Relaxed structures: Fd-3m LuRh2(111) on P21/c La2SiO5(010)

5 cells of LuRh2(111) on 2 of La2SiO5(010), with [1-21] along [100]; the film is strained by +2.9% and +1.4% in the plane and −1.4% along its normal. The learned potential PET-MAD placed the film on the substrate, for up to three pairs of terminations. DFT then relaxed up to 6 Å on each side of the interface, with the rest of the substrate held and the rest of the film rigid, and the same atoms of each slab alone.

The interface (40 La, 30 Lu, 100 O, 60 Rh and 20 Si atoms), relaxed in r2SCAN+rVV10:
250
Lattice="-2.962 8.7938 0 -14.0234 0 0 0 0 44.8" pbc="T T F"
O -14.304 3.738 6.723
O -7.292 3.738 6.723
O -14.206 1.078 7.51
O -7.194 1.078 7.51
O -12.997 7.808 7.52
O -5.986 7.808 7.52
La -15.125 8.633 7.567
La -8.114 8.633 7.567
La -13.105 5.48 7.77
La -6.093 5.48 7.77
Si -14.403 2.646 7.878
Si -7.391 2.646 7.878
O -15.271 6.298 7.955
O -8.259 6.298 7.955
O -10.758 5.423 8.308
O -3.746 5.423 8.308
O -8.732 2.623 8.877
O -1.72 2.623 8.877
O -13.217 3.132 8.935
O -6.206 3.132 8.935
Si -9.469 6.111 9.025
Si -2.457 6.111 9.025
La -8.865 0.142 9.203
La -1.853 0.142 9.203
O -11.228 0.94 9.324
O -4.216 0.94 9.324
O -9.674 7.703 9.438
O -2.663 7.703 9.438
La -10.927 3.392 9.717
La -3.915 3.392 9.717
O -9.116 5.214 10.325
O -2.104 5.214 10.325
O -12.694 5.254 10.361
O -5.683 5.254 10.361
La -14.498 3.397 11.083
La -7.487 3.397 11.083
O -7.677 0.999 11.244
O -0.666 0.999 11.244
O -13.076 7.767 11.22
O -6.064 7.767 11.22
La -12.448 0.075 11.268
La -5.437 0.075 11.268
Si -12.902 6.204 11.641
Si -5.89 6.204 11.641
O -12.306 2.571 11.695
O -5.294 2.571 11.695
O -9.832 3.191 11.96
O -2.82 3.191 11.96
O -14.154 5.59 12.5
O -7.142 5.59 12.5
O -11.675 6.218 12.749
O -4.664 6.218 12.749
Si -11.109 2.626 12.803
Si -4.097 2.626 12.803
O -10.912 1.05 13.212
O -3.9 1.05 13.212
O -16.326 7.8 13.167
O -9.314 7.8 13.167
La -11.579 8.693 13.154
La -4.567 8.693 13.154
La -9.478 5.372 13.373
La -2.466 5.372 13.373
O -14.853 3.582 14.114
O -11.347 3.582 14.075
O -7.841 3.582 14.114
O -4.335 3.582 14.075
La -12.984 5.372 14.815
La -5.972 5.372 14.815
O -7.406 1.05 14.976
O -0.394 1.05 14.976
O -12.82 7.8 15.021
O -5.808 7.8 15.021
La -15.085 8.693 15.034
La -8.073 8.693 15.034
Si -14.614 2.626 15.385
Si -7.603 2.626 15.385
O -15.181 6.218 15.439
O -8.17 6.218 15.439
O -10.648 5.59 15.689
O -3.637 5.59 15.689
O -13.349 3.204 16.25
O -6.337 3.204 16.25
O -8.816 2.575 16.5
O -1.804 2.575 16.5
Si -9.383 6.167 16.554
Si -2.371 6.167 16.554
La -8.912 0.101 16.905
La -1.9 0.101 16.905
O -11.177 0.994 16.918
O -4.165 0.994 16.918
O -16.591 7.744 16.963
O -9.579 7.744 16.963
La -11.013 3.422 17.124
La -4.002 3.422 17.124
O -9.144 5.212 17.825
O -2.132 5.212 17.825
O -12.65 5.212 17.864
O -5.638 5.212 17.864
La -14.519 3.422 18.566
La -7.508 3.422 18.566
O -13.085 7.744 18.727
O -6.074 7.744 18.727
La -12.418 0.101 18.785
La -5.406 0.101 18.785
O -7.671 0.994 18.772
O -0.659 0.994 18.772
Si -12.888 6.167 19.136
Si -5.877 6.167 19.136
O -12.322 2.575 19.19
O -5.31 2.575 19.19
O -9.843 3.204 19.44
O -2.831 3.204 19.44
O -14.15 5.577 20.003
O -7.135 5.56 19.999
O -11.669 6.225 20.235
Si -11.107 2.6 20.302
Si -4.098 2.636 20.298
O -4.674 6.234 20.255
O -10.89 1.03 20.705
O -3.886 1.066 20.718
O -16.32 7.774 20.661
O -9.309 7.806 20.672
La -4.531 8.707 20.727
La -9.47 5.375 20.78
La -11.536 8.722 20.762
La -2.508 5.348 20.898
O -4.363 3.616 21.541
O -14.928 3.474 21.603
O -11.367 3.531 21.582
O -7.864 3.582 21.79
La -13.009 5.377 22.201
La -5.93 5.363 22.324
La -15.041 8.57 22.532
La -7.984 8.718 22.528
O -14.298 1.04 22.585
O -7.235 1.096 22.6
O -12.779 7.792 22.593
O -5.768 7.854 22.584
Si -14.65 2.6 22.926
O -8.184 6.251 22.851
O -10.726 5.619 23.025
O -15.226 6.111 22.958
Si -7.539 2.635 23.052
O -3.757 5.878 23.166
O -13.445 3.417 23.759
Si -9.428 6.082 23.863
O -6.395 3.384 24.003
O -1.763 2.48 24.108
Si -2.439 6.17 24.07
O -8.746 2.463 24.176
O -11.276 0.924 24.415
La -11.054 3.215 24.439
O -4.134 0.657 24.57
O -9.679 7.519 24.602
O -16.422 7.747 24.563
La -4.747 8.784 24.645
La -8.964 0.114 24.751
O -9.312 4.985 25.043
La -4.039 3.086 25.191
O -2.317 5.012 25.175
Lu -14.58 3.924 25.605
Lu -7.728 3.612 25.935
Lu -8.055 8.189 26.005
Lu -12.429 0.287 26.114
Lu -10.936 6.084 26.405
Rh -11.914 3.465 27.249
Rh -7.947 0.268 27.426
Rh -6.964 5.662 27.537
Rh -13.289 7.957 27.549
Rh -0.88 0.084 27.615
Rh -9.946 1.901 27.631
Rh -2.851 1.873 27.592
Rh -5.098 3.759 27.636
Rh -14.348 2.547 27.725
Rh -13.643 5.456 27.654
Rh -4.472 6.314 27.676
Rh -5.56 1.128 27.783
Rh -15.783 6.995 27.782
Rh -9.527 4.435 27.937
Rh -9.182 7.189 28.065
Lu -2.361 4.452 28.836
Lu -6.326 8.056 29.032
Lu -12.37 0.915 29.234
Lu -7.394 2.796 29.181
Lu -11.436 6.285 29.421
Rh -9.402 0.384 29.642
Rh -4.319 2.263 29.697
Rh -13.315 3.885 29.66
Rh -3.356 7.44 29.715
Rh -8.186 5.614 29.777
Lu -1.389 1.597 30.243
Lu -5.288 5.156 30.187
Lu -10.4 3.285 30.274
Lu -14.464 6.785 30.251
Lu -9.335 8.703 30.316
Rh -10.857 0.698 31.79
Rh -3.845 0.701 31.792
Rh -8.35 1.581 31.794
Rh -12.851 2.459 31.792
Rh -5.84 2.457 31.79
Rh -3.333 3.34 31.794
Rh -14.847 4.216 31.79
Rh -7.834 4.218 31.792
Rh -12.339 5.098 31.794
Rh -9.83 5.975 31.79
Rh -2.817 5.977 31.792
Rh -7.322 6.857 31.794
Rh -11.824 7.736 31.792
Rh -4.813 7.733 31.79
Rh -16.329 8.616 31.794
Lu -1.341 1.588 33.434
Lu -10.347 3.347 33.434
Lu -5.33 5.106 33.434
Lu -14.336 6.864 33.434
Lu -9.319 8.623 33.434
Rh -12.372 1 33.896
Rh -7.355 2.759 33.896
Rh -2.338 4.518 33.896
Rh -11.345 6.276 33.896
Rh -6.328 8.035 33.896
Lu -9.375 0.42 34.387
Lu -4.358 2.179 34.387
Lu -13.365 3.938 34.387
Lu -8.348 5.697 34.387
Lu -3.331 7.455 34.387
Rh -2.36 0.427 35.991
Rh -13.878 1.296 36.002
Rh -6.862 1.29 35.998
Rh -11.366 2.186 35.991
Rh -1.845 3.048 35.998
Rh -8.861 3.055 36.002
Rh -6.349 3.944 35.991
Rh -10.852 4.807 35.998
Rh -3.844 4.814 36.002
Rh -15.356 5.703 35.991
Rh -12.851 6.572 36.002
Rh -5.835 6.566 35.998
Rh -10.339 7.462 35.991
Rh -14.841 8.325 35.998
Rh -7.834 8.331 36.002
Lu -9.374 0.426 37.52
Lu -4.357 2.185 37.52
Lu -13.364 3.943 37.52
Lu -8.347 5.702 37.52
Lu -3.33 7.461 37.52
Rh -1.374 1.59 38.052
Rh -10.38 3.349 38.052
Rh -5.363 5.107 38.052
Rh -14.37 6.866 38.052
Rh -9.353 8.625 38.052

The strained slab of Fd-3m LuRh2(111) alone (30 Lu and 60 Rh atoms), relaxed in r2SCAN+rVV10:
90
Lattice="-2.962 8.7938 0 -14.0234 0 0 0 0 25.6" pbc="T T F"
Lu -12.399 0.946 6.971
Lu -7.384 2.7 6.971
Lu -2.366 4.462 6.971
Lu -11.368 6.217 6.971
Lu -6.353 7.971 6.972
Rh -1.055 0.012 8.274
Rh -7.835 0.228 8.274
Rh -5.273 0.793 8.293
Rh -10.065 1.77 8.275
Rh -2.818 1.986 8.274
Rh -14.281 2.553 8.293
Rh -5.044 3.53 8.274
Rh -11.824 3.747 8.273
Rh -9.262 4.311 8.292
Rh -14.054 5.288 8.275
Rh -6.805 5.504 8.274
Rh -4.243 6.069 8.293
Rh -9.033 7.047 8.275
Rh -15.812 7.267 8.274
Rh -13.249 7.826 8.294
Lu -12.392 0.929 9.971
Lu -7.374 2.688 9.971
Lu -2.358 4.446 9.971
Lu -11.364 6.206 9.972
Lu -6.348 7.966 9.971
Rh -9.391 0.345 10.316
Rh -4.374 2.104 10.316
Rh -13.38 3.863 10.315
Rh -8.364 5.621 10.315
Rh -3.347 7.381 10.315
Lu -1.385 1.515 10.843
Lu -10.391 3.274 10.842
Lu -5.375 5.034 10.843
Lu -14.381 6.792 10.843
Lu -9.364 8.551 10.843
Rh -10.901 0.644 12.42
Rh -3.888 0.646 12.422
Rh -8.393 1.526 12.425
Rh -12.895 2.405 12.422
Rh -5.884 2.402 12.42
Rh -3.376 3.285 12.425
Rh -14.89 4.161 12.42
Rh -7.878 4.164 12.422
Rh -12.383 5.044 12.425
Rh -9.873 5.92 12.42
Rh -2.861 5.923 12.422
Rh -7.366 6.803 12.425
Rh -11.867 7.681 12.422
Rh -4.856 7.679 12.42
Rh -16.372 8.561 12.425
Lu -1.384 1.534 14.065
Lu -10.39 3.292 14.065
Lu -5.374 5.051 14.065
Lu -14.38 6.81 14.065
Lu -9.363 8.569 14.065
Rh -12.415 0.946 14.526
Rh -7.399 2.704 14.526
Rh -2.382 4.463 14.526
Rh -11.388 6.222 14.526
Rh -6.371 7.981 14.526
Lu -9.419 0.366 15.017
Lu -4.402 2.125 15.017
Lu -13.408 3.883 15.017
Lu -8.391 5.642 15.017
Lu -3.374 7.401 15.017
Rh -2.403 0.372 16.621
Rh -13.922 1.242 16.632
Rh -6.906 1.235 16.629
Rh -11.41 2.131 16.621
Rh -8.905 3 16.632
Rh -1.889 2.994 16.629
Rh -6.393 3.89 16.621
Rh -10.895 4.753 16.629
Rh -3.888 4.759 16.632
Rh -15.399 5.649 16.621
Rh -12.894 6.518 16.632
Rh -5.878 6.511 16.629
Rh -10.383 7.407 16.621
Rh -14.885 8.27 16.629
Rh -7.877 8.277 16.632
Lu -9.418 0.371 18.151
Lu -4.401 2.13 18.151
Lu -13.407 3.889 18.151
Lu -8.39 5.648 18.151
Lu -3.373 7.406 18.151
Rh -1.417 1.535 18.682
Rh -10.424 3.294 18.682
Rh -5.407 5.053 18.682
Rh -14.413 6.811 18.682
Rh -9.396 8.57 18.682

The strained slab of Fd-3m LuRh2(111) alone (30 Lu and 60 Rh atoms), relaxed in r2SCAN+rVV10:
90
Lattice="-2.962 8.7938 0 -14.0234 0 0 0 0 24" pbc="T T F"
Lu -12.151 0.013 6.668
Lu -7.134 1.772 6.668
Lu -2.117 3.53 6.668
Lu -11.123 5.289 6.668
Lu -6.106 7.048 6.668
Rh -1.126 0.606 6.905
Rh -10.132 2.365 6.905
Rh -5.115 4.124 6.905
Rh -14.122 5.883 6.905
Rh -9.105 7.641 6.905
Lu -4.111 1.185 7.73
Lu -13.118 2.944 7.73
Lu -8.101 4.702 7.73
Lu -3.084 6.461 7.73
Lu -12.09 8.22 7.73
Rh -13.648 0.311 9.066
Rh -6.617 0.298 9.065
Rh -11.114 1.201 9.073
Rh -8.631 2.07 9.066
Rh -1.6 2.057 9.065
Rh -6.097 2.959 9.073
Rh -10.606 3.815 9.065
Rh -3.614 3.828 9.066
Rh -15.103 4.718 9.073
Rh -12.62 5.587 9.066
Rh -5.59 5.574 9.065
Rh -10.087 6.477 9.073
Rh -14.596 7.333 9.065
Rh -7.603 7.346 9.066
Rh -5.07 8.236 9.073
Lu -4.112 1.188 10.823
Lu -13.118 2.947 10.823
Lu -8.101 4.705 10.823
Lu -3.084 6.464 10.823
Lu -12.091 8.223 10.823
Rh -12.129 0.015 11.154
Rh -7.112 1.773 11.154
Rh -2.096 3.532 11.154
Rh -11.102 5.291 11.154
Rh -6.085 7.05 11.154
Lu -1.096 0.602 11.695
Lu -10.103 2.361 11.695
Lu -5.086 4.12 11.695
Lu -14.092 5.879 11.695
Lu -9.075 7.637 11.695
Rh -8.096 0.616 13.291
Rh -12.604 1.468 13.29
Rh -5.611 1.484 13.287
Rh -3.079 2.374 13.291
Rh -14.618 3.243 13.287
Rh -7.587 3.226 13.29
Rh -12.086 4.133 13.291
Rh -9.601 5.002 13.287
Rh -2.57 4.985 13.29
Rh -7.069 5.892 13.291
Rh -11.576 6.744 13.29
Rh -4.584 6.76 13.287
Rh -16.075 7.651 13.291
Rh -13.59 8.519 13.287
Rh -6.559 8.503 13.29
Lu -1.089 0.596 14.927
Lu -10.096 2.355 14.927
Lu -5.079 4.114 14.927
Lu -14.085 5.872 14.927
Lu -9.068 7.631 14.927
Rh -4.089 1.186 15.337
Rh -13.095 2.945 15.337
Rh -8.078 4.703 15.337
Rh -3.061 6.462 15.337
Rh -12.068 8.221 15.337
Lu -12.1 0.005 16.204
Lu -7.083 1.764 16.204
Lu -2.066 3.523 16.204
Lu -11.073 5.281 16.204
Lu -6.056 7.04 16.204
Rh -9.6 0.918 17.343
Rh -2.565 0.883 17.346
Rh -14.113 1.747 17.341
Rh -11.572 2.642 17.346
Rh -4.583 2.676 17.343
Rh -9.096 3.505 17.341
Rh -13.589 4.435 17.343
Rh -6.555 4.401 17.346
Rh -4.079 5.264 17.341
Rh -15.561 6.16 17.346
Rh -8.572 6.194 17.343
Rh -13.085 7.023 17.341
Rh -10.544 7.919 17.346
Rh -3.556 7.953 17.343
Rh -8.069 8.782 17.341

The interface (40 La, 30 Lu, 100 O, 60 Rh and 20 Si atoms), relaxed in r2SCAN+rVV10:
250
Lattice="-2.962 8.7938 0 -14.0234 0 0 0 0 44.8" pbc="T T F"
O -14.304 3.738 6.974
O -7.292 3.738 6.974
O -14.206 1.078 7.76
O -7.194 1.078 7.76
O -12.997 7.808 7.77
O -5.986 7.808 7.77
La -15.125 8.633 7.817
La -8.114 8.633 7.817
La -13.105 5.48 8.021
La -6.093 5.48 8.021
Si -14.403 2.646 8.128
Si -7.391 2.646 8.128
O -15.271 6.298 8.206
O -8.259 6.298 8.206
O -10.758 5.423 8.558
O -3.746 5.423 8.558
O -8.732 2.623 9.127
O -1.72 2.623 9.127
O -13.217 3.132 9.186
O -6.206 3.132 9.186
Si -9.469 6.111 9.275
Si -2.457 6.111 9.275
La -8.865 0.142 9.453
La -1.853 0.142 9.453
O -11.228 0.94 9.574
O -4.216 0.94 9.574
O -9.674 7.703 9.688
O -2.663 7.703 9.688
La -10.927 3.392 9.967
La -3.915 3.392 9.967
O -9.116 5.214 10.575
O -2.104 5.214 10.575
O -12.694 5.254 10.611
O -5.683 5.254 10.611
La -14.498 3.397 11.333
La -7.487 3.397 11.333
La -12.448 0.075 11.518
La -5.437 0.075 11.518
O -7.677 0.999 11.495
O -0.666 0.999 11.495
O -13.076 7.767 11.47
O -6.064 7.767 11.47
O -12.306 2.571 11.946
O -5.294 2.571 11.946
Si -12.902 6.204 11.891
Si -5.89 6.204 11.891
O -9.832 3.191 12.21
O -2.82 3.191 12.21
O -14.154 5.59 12.75
O -7.142 5.59 12.75
O -11.675 6.218 13
O -4.664 6.218 13
Si -11.109 2.626 13.054
Si -4.097 2.626 13.054
O -16.326 7.8 13.417
O -9.314 7.8 13.417
La -11.579 8.693 13.404
La -4.567 8.693 13.404
O -10.912 1.05 13.463
O -3.9 1.05 13.463
La -9.478 5.372 13.623
La -2.466 5.372 13.623
O -11.347 3.582 14.325
O -4.335 3.582 14.325
O -14.853 3.582 14.364
O -7.841 3.582 14.364
La -12.984 5.372 15.065
La -5.972 5.372 15.065
O -7.406 1.05 15.226
O -0.394 1.05 15.226
O -12.82 7.8 15.271
O -5.808 7.8 15.271
La -15.085 8.693 15.285
La -8.073 8.693 15.285
Si -14.614 2.626 15.635
Si -7.603 2.626 15.635
O -15.181 6.218 15.689
O -8.17 6.218 15.689
O -10.648 5.59 15.939
O -3.637 5.59 15.939
O -13.349 3.204 16.5
O -6.337 3.204 16.5
O -8.816 2.575 16.75
O -1.804 2.575 16.75
Si -9.383 6.167 16.804
Si -2.371 6.167 16.804
La -8.912 0.101 17.155
La -1.9 0.101 17.155
O -11.177 0.994 17.168
O -4.165 0.994 17.168
O -16.591 7.744 17.213
O -9.579 7.744 17.213
La -11.013 3.422 17.374
La -4.002 3.422 17.374
O -12.65 5.212 18.115
O -9.144 5.212 18.076
O -5.638 5.212 18.115
O -2.132 5.212 18.076
La -14.519 3.422 18.816
La -7.508 3.422 18.816
La -12.418 0.101 19.035
La -5.406 0.101 19.035
O -7.671 0.994 19.022
O -0.659 0.994 19.022
O -13.085 7.744 18.977
O -6.074 7.744 18.977
O -12.322 2.575 19.44
O -5.31 2.575 19.44
Si -12.888 6.167 19.386
Si -5.877 6.167 19.386
O -9.843 3.204 19.69
O -2.831 3.204 19.69
O -14.176 5.629 20.225
O -7.155 5.609 20.234
O -11.682 6.218 20.497
O -4.674 6.225 20.504
Si -11.102 2.602 20.55
Si -4.095 2.61 20.555
O -16.34 7.794 20.933
O -9.309 7.782 20.937
La -11.553 8.717 20.937
La -4.55 8.723 20.926
O -10.913 1.036 20.979
O -3.914 1.045 20.999
La -9.485 5.369 21.089
La -2.487 5.357 21.084
O -14.803 3.574 21.705
O -11.316 3.556 21.829
O -7.784 3.557 21.775
O -4.317 3.593 21.804
La -6.004 5.349 22.488
La -13.041 5.383 22.455
O -14.286 1.119 22.71
O -7.253 1.059 22.721
O -5.76 7.812 22.841
O -12.786 7.838 22.853
La -15.105 8.649 22.886
La -8.072 8.631 22.904
Si -7.539 2.643 23.092
Si -14.598 2.704 23.057
O -15.256 6.156 23.15
O -8.231 6.169 23.203
O -10.751 5.598 23.385
O -3.717 5.463 23.531
O -6.275 3.313 23.889
O -13.359 3.398 23.869
O -8.876 2.476 24.014
O -1.931 2.554 23.955
Si -9.485 6.137 24.266
Si -2.447 6.175 24.256
La -11.022 3.27 24.526
La -1.769 0.172 24.615
O -2.689 7.737 24.556
La -8.854 0.148 24.67
La -4.023 3.247 24.73
O -9.682 7.678 24.737
O -11.152 0.919 24.792
O -4.107 0.897 24.787
O -9.315 5.019 25.429
O -2.068 5.293 25.581
Rh -11.363 0.302 26.792
Rh -4.523 0.519 26.761
Rh -8.423 3.85 26.991
Rh -1.468 3.807 27.118
Rh -10.541 5.609 27.128
Rh -3.508 5.588 27.139
Rh -14.919 6.458 27.118
Rh -9.829 8.206 27.057
Rh -13.483 2.042 27.185
Rh -6.533 2.153 27.232
Rh -5.95 4.677 27.206
Rh -5.546 7.408 27.245
Rh -11.018 2.863 27.342
Rh -12.397 7.334 27.274
Rh -2.038 1.2 27.351
Lu -2.869 8.238 28.229
Lu -12.967 4.718 28.318
Lu -7.959 6.487 28.272
Lu -8.952 1.188 28.387
Lu -3.962 2.97 28.462
Rh -5.904 0.574 29.123
Rh -14.023 7.784 29.134
Rh -0.905 2.496 29.226
Rh -9.863 4.198 29.186
Rh -4.927 5.877 29.205
Lu -1.927 5.345 29.533
Lu -2.966 0.004 29.616
Lu -12.01 1.771 29.595
Lu -6.971 3.573 29.609
Lu -10.908 7.077 29.605
Rh -9.938 0.074 31.239
Rh -7.445 0.936 31.207
Rh -0.441 0.932 31.239
Rh -4.926 1.839 31.204
Rh -9.414 2.688 31.211
Rh -2.45 2.696 31.232
Rh -13.916 3.627 31.233
Rh -4.413 4.447 31.24
Rh -11.453 4.475 31.18
Rh -8.902 5.373 31.226
Rh -13.427 6.233 31.203
Rh -3.899 7.137 31.193
Rh -15.464 7.978 31.214
Rh -8.402 7.951 31.21
Rh -6.43 6.215 31.264
Lu -2.927 0.078 32.796
Lu -11.933 1.837 32.796
Lu -6.916 3.595 32.796
Lu -1.899 5.354 32.796
Lu -10.906 7.113 32.796
Rh -8.945 1.254 33.333
Rh -3.928 3.013 33.333
Rh -12.935 4.771 33.333
Rh -7.918 6.53 33.333
Rh -2.901 8.289 33.333
Lu -5.944 0.67 33.709
Lu -0.927 2.428 33.709
Lu -9.933 4.187 33.709
Lu -4.916 5.946 33.709
Lu -13.922 7.705 33.709
Rh -12.943 0.687 35.43
Rh -3.428 1.532 35.431
Rh -10.464 1.553 35.435
Rh -7.926 2.446 35.43
Rh -12.435 3.291 35.431
Rh -5.447 3.312 35.435
Rh -2.909 4.205 35.43
Rh -7.418 5.049 35.431
Rh -14.453 5.071 35.435
Rh -11.915 5.963 35.43
Rh -9.436 6.829 35.435
Rh -2.401 6.808 35.431
Rh -6.898 7.722 35.43
Rh -11.407 8.567 35.431
Rh -4.419 8.588 35.435
Lu -5.942 0.675 36.789
Lu -0.926 2.434 36.789
Lu -9.932 4.192 36.789
Lu -4.915 5.951 36.789
Lu -13.921 7.71 36.789
Rh -2.953 0.093 37.596
Rh -11.96 1.852 37.596
Rh -6.943 3.61 37.596
Rh -1.926 5.369 37.596
Rh -10.932 7.128 37.596
Lu -8.965 1.267 37.834
Lu -3.948 3.025 37.834
Lu -12.954 4.784 37.834
Lu -7.937 6.543 37.834
Lu -2.92 8.302 37.834

The strained slab of Fd-3m LuRh2(111) alone (30 Lu and 60 Rh atoms), relaxed in r2SCAN+rVV10:
90
Lattice="-2.962 8.7938 0 -14.0234 0 0 0 0 24" pbc="T T F"
Rh -11.39 0.407 6.669
Rh -4.376 0.384 6.661
Rh -1.877 1.241 6.677
Rh -13.383 2.142 6.661
Rh -6.374 2.166 6.669
Rh -10.883 3 6.677
Rh -8.366 3.901 6.661
Rh -1.357 3.925 6.669
Rh -5.866 4.758 6.677
Rh -10.363 5.684 6.669
Rh -3.349 5.66 6.661
Rh -14.873 6.517 6.677
Rh -12.355 7.419 6.661
Rh -5.346 7.442 6.669
Rh -9.856 8.276 6.677
Lu -8.871 1.259 7.793
Lu -3.854 3.018 7.793
Lu -12.861 4.777 7.793
Lu -7.844 6.535 7.793
Lu -2.827 8.294 7.793
Rh -5.886 0.683 8.704
Rh -0.869 2.442 8.704
Rh -9.876 4.201 8.704
Rh -4.859 5.96 8.704
Rh -13.865 7.718 8.704
Lu -2.888 0.094 9.063
Lu -11.895 1.852 9.063
Lu -6.878 3.611 9.063
Lu -1.861 5.37 9.063
Lu -10.867 7.129 9.063
Rh -9.885 0.127 10.724
Rh -7.425 0.981 10.719
Rh -0.373 0.956 10.731
Rh -4.868 1.885 10.724
Rh -9.379 2.714 10.731
Rh -2.408 2.74 10.719
Rh -13.875 3.644 10.724
Rh -11.414 4.498 10.719
Rh -4.362 4.473 10.731
Rh -8.858 5.403 10.724
Rh -13.369 6.232 10.731
Rh -6.398 6.257 10.719
Rh -3.841 7.162 10.724
Rh -15.404 8.016 10.719
Rh -8.352 7.991 10.731
Lu -2.888 0.096 12.306
Lu -11.894 1.855 12.306
Lu -6.877 3.614 12.306
Lu -1.86 5.372 12.306
Lu -10.866 7.131 12.306
Rh -8.906 1.272 12.843
Rh -3.889 3.031 12.843
Rh -12.896 4.789 12.843
Rh -7.879 6.548 12.843
Rh -2.862 8.307 12.843
Lu -5.904 0.688 13.218
Lu -0.888 2.447 13.218
Lu -9.894 4.205 13.218
Lu -4.877 5.964 13.218
Lu -13.883 7.723 13.218
Rh -12.903 0.705 14.939
Rh -3.389 1.55 14.94
Rh -10.425 1.571 14.945
Rh -7.887 2.464 14.939
Rh -12.396 3.309 14.94
Rh -5.408 3.33 14.945
Rh -2.87 4.223 14.939
Rh -14.414 5.089 14.945
Rh -7.379 5.067 14.94
Rh -11.876 5.981 14.939
Rh -9.397 6.848 14.945
Rh -2.362 6.826 14.94
Rh -6.859 7.74 14.939
Rh -11.368 8.585 14.94
Rh -4.38 8.606 14.945
Lu -5.903 0.693 16.299
Lu -0.887 2.452 16.299
Lu -9.893 4.211 16.299
Lu -4.876 5.969 16.299
Lu -13.882 7.728 16.299
Rh -2.914 0.111 17.105
Rh -11.921 1.87 17.105
Rh -6.904 3.628 17.105
Rh -1.887 5.387 17.105
Rh -10.893 7.146 17.105
Lu -8.926 1.285 17.343
Lu -3.909 3.043 17.343
Lu -12.915 4.802 17.343
Lu -7.898 6.561 17.343
Lu -2.881 8.32 17.343
